Relaxed structures: Pnma Ni2Si(100) on Pnma Co2Si(100)

1 cell of Ni2Si(100) on 1 of Co2Si(100), with [010] along [010]; the film is strained by −0.2% and −1.1% in the plane and +0.7% along its normal. The learned potential PET-MAD placed the film on the substrate, for up to three pairs of terminations. DFT then relaxed up to 6 Å on each side of the interface, with the rest of the substrate held and the rest of the film rigid, and the same atoms of each slab alone.

The interface (20 Co, 20 Ni and 20 Si atoms), relaxed in r2SCAN+rVV10:
60
Lattice="3.6593 0 0 0 6.9824 0 0 0 38.4" pbc="T T F"
Co 0.913 0.477 7.604
Si 0.916 2.716 7.731
Si 2.743 6.288 8.191
Co 2.746 3.939 8.34
Co 2.744 1.61 8.841
Co 0.914 5.402 9.187
Si 0.915 0.704 9.946
Co 0.914 3.042 9.954
Si 2.745 4.23 10.553
Co 2.743 6.541 10.591
Co 2.745 1.945 11.262
Co 0.915 5.035 11.623
Co 0.914 0.446 12.242
Si 0.916 2.755 12.392
Si 2.744 6.244 12.873
Co 2.744 3.944 13
Co 2.744 1.514 13.636
Co 0.915 5.457 14.033
Co 0.915 3.042 14.65
Si 0.914 0.741 14.777
Si 2.744 4.23 15.269
Co 2.744 6.532 15.387
Co 2.744 1.973 16.029
Co 0.914 5.03 16.428
Co 0.914 0.461 17.049
Si 0.914 2.755 17.149
Si 2.744 6.243 17.649
Co 2.744 3.946 17.759
Co 2.744 1.517 18.436
Co 0.914 5.496 18.846
Si 0.914 0.746 19.528
Ni 0.914 3.049 19.452
Si 2.744 4.307 19.985
Ni 2.744 6.573 20.263
Ni 2.743 2.062 20.877
Ni 0.914 4.933 21.311
Ni 0.914 0.444 21.868
Si 0.914 2.714 22.104
Si 2.743 6.198 22.505
Ni 2.743 3.923 22.737
Ni 2.743 1.448 23.32
Ni 0.914 5.542 23.754
Ni 0.913 3.061 24.388
Si 0.914 0.794 24.575
Si 2.743 4.279 24.992
Ni 2.744 6.558 25.168
Ni 2.743 2.01 25.812
Ni 0.912 4.948 26.203
Ni 0.914 0.442 26.809
Si 0.914 2.711 27.081
Si 2.743 6.235 27.454
Ni 2.743 3.937 27.69
Ni 2.743 1.469 28.256
Ni 0.913 5.477 28.581
Ni 0.915 3.068 29.349
Ni 2.744 6.545 29.855
Si 0.916 0.807 29.981
Si 2.744 4.249 30.059
Ni 2.744 2.014 30.626
Ni 0.914 5.26 30.911

The slab of Pnma Co2Si(100) alone (20 Co and 10 Si atoms), relaxed in r2SCAN+rVV10:
30
Lattice="3.6593 0 0 0 6.9824 0 0 0 24" pbc="T T F"
Co 0.913 0.477 6.514
Si 0.916 2.716 6.641
Si 2.743 6.288 7.101
Co 2.746 3.939 7.25
Co 2.744 1.61 7.751
Co 0.914 5.402 8.097
Si 0.915 0.704 8.856
Co 0.914 3.042 8.863
Si 2.745 4.23 9.463
Co 2.743 6.541 9.501
Co 2.745 1.945 10.172
Co 0.915 5.035 10.532
Co 0.914 0.446 11.151
Si 0.916 2.755 11.301
Si 2.744 6.244 11.783
Co 2.744 3.944 11.91
Co 2.744 1.5 12.574
Co 0.915 5.475 12.931
Co 0.915 3.024 13.564
Si 0.915 0.745 13.743
Si 2.745 4.219 14.142
Co 2.745 6.531 14.35
Co 2.745 1.965 14.99
Co 0.915 5.032 15.26
Co 0.915 0.438 15.986
Co 2.745 3.993 16.436
Si 0.915 2.719 16.565
Si 2.745 6.305 16.74
Co 2.745 1.56 17.285
Co 0.915 5.186 17.506

The strained slab of Pnma Ni2Si(100) alone (20 Ni and 10 Si atoms), relaxed in r2SCAN+rVV10:
30
Lattice="3.6593 0 0 0 6.9824 0 0 0 25.6" pbc="T T F"
Si 0.911 0.648 7.151
Ni 0.911 2.966 7.207
Si 2.741 4.185 7.607
Ni 2.741 6.461 7.718
Ni 2.741 1.853 8.295
Ni 0.911 4.991 8.739
Ni 0.911 0.444 9.462
Si 0.911 2.722 9.548
Si 2.741 6.191 9.974
Ni 2.741 3.916 10.188
Ni 2.741 1.477 10.827
Ni 0.911 5.543 11.242
Ni 0.911 3.065 11.85
Si 0.911 0.793 12.056
Si 2.74 4.276 12.483
Ni 2.741 6.555 12.658
Ni 2.74 2.007 13.302
Ni 0.909 4.945 13.694
Ni 0.911 0.439 14.299
Si 0.911 2.708 14.571
Si 2.741 6.232 14.944
Ni 2.74 3.934 15.18
Ni 2.741 1.466 15.746
Ni 0.911 5.474 16.071
Ni 0.912 3.065 16.839
Ni 2.741 6.541 17.345
Si 0.913 0.804 17.471
Si 2.742 4.246 17.549
Ni 2.741 2.011 18.116
Ni 0.911 5.257 18.401

The interface (20 Co, 20 Ni and 20 Si atoms), relaxed in r2SCAN+rVV10:
60
Lattice="3.6593 0 0 0 6.9824 0 0 0 38.4" pbc="T T F"
Co 0.917 5.004 7.525
Co 0.916 0.459 8.098
Si 0.915 2.738 8.103
Si 2.746 6.22 8.438
Co 2.745 3.953 8.791
Co 2.745 1.607 9.273
Co 0.915 5.461 9.737
Si 0.916 0.756 10.449
Co 0.914 3.062 10.391
Si 2.745 4.227 11.028
Co 2.744 6.537 11.057
Co 2.744 1.944 11.716
Co 0.915 5.034 12.111
Co 0.915 0.453 12.723
Si 0.915 2.753 12.85
Si 2.744 6.244 13.342
Co 2.744 3.947 13.484
Co 2.744 1.522 14.097
Co 0.915 5.462 14.508
Co 0.914 3.04 15.12
Si 0.914 0.746 15.243
Si 2.744 4.226 15.754
Co 2.744 6.533 15.852
Co 2.744 1.973 16.499
Co 0.914 5.026 16.898
Co 0.914 0.45 17.507
Si 0.914 2.752 17.631
Si 2.744 6.231 18.096
Co 2.744 3.939 18.269
Co 2.744 1.496 18.919
Ni 0.914 5.488 19.348
Ni 0.914 3.041 19.941
Si 0.914 0.76 20.021
Si 2.744 4.28 20.503
Ni 2.743 6.566 20.735
Ni 2.743 2.051 21.364
Ni 0.914 4.921 21.798
Ni 0.914 0.441 22.353
Si 0.913 2.707 22.607
Si 2.743 6.189 22.98
Ni 2.743 3.916 23.241
Ni 2.743 1.436 23.808
Ni 0.913 5.555 24.236
Ni 0.913 3.073 24.902
Si 0.914 0.794 25.081
Si 2.743 4.285 25.497
Ni 2.743 6.564 25.672
Ni 2.742 2.021 26.27
Ni 0.911 5.021 26.709
Ni 0.914 0.465 27.334
Si 0.913 2.747 27.454
Si 2.744 6.269 28.002
Ni 2.742 3.979 28.063
Ni 2.744 1.532 28.701
Ni 0.913 5.537 29.211
Ni 0.914 3.139 29.688
Si 0.916 0.943 30.327
Si 2.745 4.374 30.363
Ni 2.744 6.646 30.391
Ni 2.744 2.167 31.019

The slab of Pnma Co2Si(100) alone (20 Co and 10 Si atoms), relaxed in r2SCAN+rVV10:
30
Lattice="3.6593 0 0 0 6.9824 0 0 0 25.6" pbc="T T F"
Co 0.917 5.004 7.225
Co 0.916 0.459 7.797
Si 0.915 2.738 7.803
Si 2.746 6.22 8.138
Co 2.745 3.953 8.49
Co 2.745 1.607 8.972
Co 0.915 5.461 9.436
Si 0.916 0.756 10.148
Co 0.914 3.062 10.09
Si 2.745 4.227 10.727
Co 2.744 6.537 10.757
Co 2.744 1.944 11.415
Co 0.915 5.034 11.81
Co 0.915 0.453 12.422
Si 0.915 2.753 12.55
Si 2.744 6.244 13.042
Co 2.744 3.947 13.194
Co 2.744 1.53 13.784
Co 0.915 5.446 14.221
Co 0.915 3.04 14.849
Si 0.915 0.736 14.882
Si 2.744 4.247 15.474
Co 2.744 6.552 15.531
Co 2.745 1.956 16.167
Co 0.915 5.119 16.645
Co 0.915 0.482 17.114
Si 0.915 2.746 17.429
Co 2.745 3.922 17.812
Si 2.744 6.214 17.838
Co 2.745 1.486 18.388

The strained slab of Pnma Ni2Si(100) alone (20 Ni and 10 Si atoms), relaxed in r2SCAN+rVV10:
30
Lattice="3.6593 0 0 0 6.9824 0 0 0 25.6" pbc="T T F"
Ni 0.913 5.636 6.986
Si 0.913 0.839 7.634
Ni 0.913 3.12 7.649
Si 2.743 4.413 7.606
Ni 2.743 6.619 8.297
Ni 2.743 2.048 8.834
Ni 0.913 4.967 9.343
Ni 0.913 0.472 9.939
Si 0.913 2.762 10.07
Si 2.743 6.175 10.493
Ni 2.743 3.919 10.771
Ni 2.743 1.456 11.335
Ni 0.913 5.552 11.78
Ni 0.912 3.066 12.42
Si 0.914 0.786 12.599
Si 2.743 4.277 13.014
Ni 2.743 6.557 13.19
Ni 2.742 2.013 13.788
Ni 0.911 5.014 14.226
Ni 0.914 0.458 14.852
Si 0.913 2.74 14.972
Si 2.744 6.261 15.52
Ni 2.742 3.972 15.581
Ni 2.743 1.525 16.219
Ni 0.913 5.53 16.729
Ni 0.914 3.131 17.206
Si 0.915 0.936 17.845
Si 2.745 4.367 17.881
Ni 2.744 6.638 17.909
Ni 2.743 2.159 18.537

The interface (20 Co, 20 Ni and 20 Si atoms), relaxed in r2SCAN+rVV10:
60
Lattice="3.6593 0 0 0 6.9824 0 0 0 38.4" pbc="T T F"
Co 2.751 1.783 7.637
Co 0.921 5.115 7.959
Si 0.919 2.857 8.492
Co 0.916 0.519 8.71
Si 2.747 6.232 8.831
Co 2.748 3.977 9.25
Co 2.746 1.551 9.918
Co 0.912 5.492 10.241
Co 0.914 3.064 10.854
Si 0.916 0.76 11.055
Si 2.745 4.223 11.514
Co 2.743 6.527 11.619
Co 2.744 1.975 12.278
Co 0.913 5.023 12.634
Co 0.915 0.453 13.276
Si 0.915 2.753 13.403
Si 2.744 6.248 13.881
Co 2.744 3.949 14.024
Co 2.744 1.525 14.652
Co 0.914 5.465 15.041
Co 0.914 3.044 15.668
Si 0.914 0.748 15.801
Si 2.743 4.226 16.292
Co 2.743 6.53 16.393
Co 2.743 1.973 17.047
Co 0.913 5.021 17.442
Co 0.913 0.445 18.08
Si 0.913 2.766 18.147
Si 2.743 6.193 18.619
Co 2.742 3.925 18.82
Ni 2.742 1.473 19.475
Ni 0.913 5.479 19.907
Ni 0.912 3.01 20.476
Si 0.912 0.733 20.609
Si 2.742 4.253 21.044
Ni 2.742 6.535 21.296
Ni 2.741 2.03 21.924
Ni 0.912 4.867 22.353
Ni 0.912 0.394 22.914
Si 0.912 2.658 23.184
Si 2.741 6.135 23.529
Ni 2.741 3.872 23.815
Ni 2.742 1.376 24.37
Ni 0.912 5.524 24.794
Ni 0.911 3.035 25.474
Si 0.913 0.756 25.653
Si 2.741 4.247 26.068
Ni 2.741 6.529 26.258
Ni 2.74 1.981 26.85
Ni 0.91 4.993 27.253
Ni 0.912 0.415 27.95
Si 0.911 2.703 28.045
Ni 2.74 3.911 28.57
Si 2.742 6.211 28.584
Ni 2.742 1.519 29.351
Ni 0.91 5.34 29.751
Ni 0.912 2.974 30.321
Si 0.912 0.684 30.466
Si 2.743 4.217 30.852
Ni 2.741 6.486 30.924

The slab of Pnma Co2Si(100) alone (20 Co and 10 Si atoms), relaxed in r2SCAN+rVV10:
30
Lattice="3.6593 0 0 0 6.9824 0 0 0 25.6" pbc="T T F"
Co 2.751 1.783 7.282
Co 0.921 5.115 7.603
Si 0.919 2.857 8.136
Co 0.916 0.519 8.355
Si 2.747 6.232 8.475
Co 2.748 3.977 8.894
Co 2.746 1.551 9.562
Co 0.912 5.492 9.886
Co 0.914 3.064 10.498
Si 0.916 0.76 10.699
Si 2.745 4.223 11.159
Co 2.743 6.527 11.264
Co 2.744 1.975 11.922
Co 0.913 5.023 12.278
Co 0.915 0.453 12.92
Si 0.915 2.753 13.047
Si 2.744 6.243 13.518
Co 2.744 3.947 13.694
Co 2.744 1.538 14.303
Co 0.914 5.444 14.679
Co 0.914 3.038 15.335
Si 0.915 0.737 15.383
Si 2.744 4.187 15.997
Co 2.744 6.524 15.976
Co 2.744 1.907 16.75
Co 0.914 5.109 17.087
Co 0.914 0.445 17.583
Si 0.915 2.79 17.773
Si 2.744 6.192 18.209
Co 2.744 3.965 18.312

The strained slab of Pnma Ni2Si(100) alone (20 Ni and 10 Si atoms), relaxed in r2SCAN+rVV10:
30
Lattice="3.6593 0 0 0 6.9824 0 0 0 25.6" pbc="T T F"
Ni 2.737 1.796 7.124
Ni 0.907 5.447 7.405
Si 0.907 0.713 7.911
Si 2.737 4.215 7.912
Ni 0.907 3.008 8.226
Ni 2.737 6.512 8.631
Ni 2.737 1.973 9.49
Ni 0.907 4.873 9.837
Ni 0.907 0.389 10.289
Si 0.907 2.678 10.641
Si 2.737 6.101 10.87
Ni 2.737 3.863 11.331
Ni 2.737 1.319 11.863
Ni 0.907 5.553 12.259
Ni 0.906 3.03 12.954
Si 0.908 0.75 13.133
Si 2.737 4.241 13.548
Ni 2.737 6.524 13.738
Ni 2.736 1.975 14.33
Ni 0.905 4.987 14.734
Ni 0.907 0.41 15.43
Si 0.907 2.698 15.525
Ni 2.736 3.905 16.05
Si 2.737 6.205 16.064
Ni 2.737 1.514 16.831
Ni 0.906 5.335 17.231
Ni 0.907 2.968 17.801
Si 0.908 0.679 17.946
Si 2.738 4.212 18.332
Ni 2.736 6.481 18.404
